Relaxed structures: Fm-3m PbSe(110) on I4/mmm Bi2O2Te(103)

4 cells of PbSe(110) on 3 of Bi2O2Te(103), with [1-11] along [3-3-1]; the film is strained by +0.3% and −2.9% in the plane and +0.5% along its normal. The learned potential PET-MAD placed the film on the substrate, for up to three pairs of terminations. DFT then relaxed up to 6 Å on each side of the interface, with the rest of the substrate held and the rest of the film rigid, and the same atoms of each slab alone.

The strained slab of Fm-3m PbSe(110) alone (44 Pb and 44 Se atoms), relaxed in r2SCAN+rVV10:
88
Lattice="-5.9695 -8.714 0 5.9695 -8.714 0 0 0 35.84" pbc="T T F"
Pb -0.9 -15.845 7.168
Se -3.933 -11.487 7.165
Pb -1.029 -11.488 7.167
Se 2.037 -11.488 7.164
Se -3.966 -7.13 7.164
Pb -0.9 -7.131 7.167
Se 2.004 -7.13 7.164
Pb -1.029 -2.773 7.168
Se -0.965 -13.666 9.08
Pb 2.019 -13.666 9.097
Pb -3.95 -9.309 9.096
Se -0.965 -9.309 9.079
Pb 2.02 -9.309 9.096
Se 5.005 -9.309 9.079
Se -0.965 -4.952 9.079
Pb 2.019 -4.952 9.096
Pb -0.966 -15.844 11.476
Se -3.941 -11.487 11.486
Pb -0.963 -11.487 11.477
Se 2.028 -11.487 11.486
Se -3.958 -7.13 11.486
Pb -0.966 -7.13 11.476
Se 2.012 -7.13 11.486
Pb -0.963 -2.773 11.477
Se -0.965 -13.666 13.554
Pb 2.02 -13.666 13.554
Pb -3.95 -9.309 13.554
Se -0.965 -9.309 13.554
Pb 2.02 -9.309 13.554
Se 5.004 -9.309 13.554
Se -0.965 -4.952 13.554
Pb 2.02 -4.952 13.554
Pb -0.965 -15.844 15.736
Se -3.95 -11.487 15.736
Pb -0.965 -11.487 15.736
Se 2.02 -11.487 15.736
Se -3.95 -7.13 15.736
Pb -0.965 -7.13 15.736
Se 2.02 -7.13 15.736
Pb -0.965 -2.773 15.736
Se -0.965 -13.666 17.919
Pb 2.02 -13.666 17.919
Pb -3.95 -9.309 17.919
Se -0.965 -9.309 17.919
Pb 2.02 -9.309 17.919
Se 5.004 -9.309 17.919
Se -0.965 -4.952 17.919
Pb 2.02 -4.952 17.919
Pb -0.965 -15.844 20.102
Se -3.95 -11.487 20.102
Pb -0.965 -11.487 20.102
Se 2.02 -11.487 20.102
Se -3.95 -7.13 20.102
Pb -0.965 -7.13 20.102
Se 2.02 -7.13 20.102
Pb -0.965 -2.773 20.102
Se -0.965 -13.666 22.286
Pb 2.02 -13.666 22.286
Pb -3.95 -9.309 22.286
Se -0.965 -9.309 22.286
Pb 2.02 -9.309 22.286
Se 5.004 -9.309 22.286
Se -0.965 -4.952 22.286
Pb 2.02 -4.952 22.286
Pb -0.966 -15.841 24.37
Se -3.946 -11.486 24.373
Pb -0.966 -11.485 24.37
Se 2.024 -11.486 24.373
Se -3.946 -7.129 24.373
Pb -0.966 -7.128 24.37
Se 2.024 -7.129 24.373
Pb -0.966 -2.771 24.37
Se -0.965 -13.662 26.758
Pb 2.02 -13.663 26.794
Pb -3.95 -9.306 26.794
Se -0.965 -9.305 26.758
Pb 2.02 -9.306 26.794
Se 5.004 -9.305 26.758
Se -0.965 -4.948 26.758
Pb 2.02 -4.949 26.794
Pb -0.964 -15.838 28.683
Se -3.95 -11.483 28.734
Pb -0.964 -11.481 28.683
Se 2.019 -11.483 28.734
Se -3.95 -7.126 28.734
Pb -0.964 -7.124 28.683
Se 2.019 -7.126 28.734
Pb -0.964 -2.767 28.683
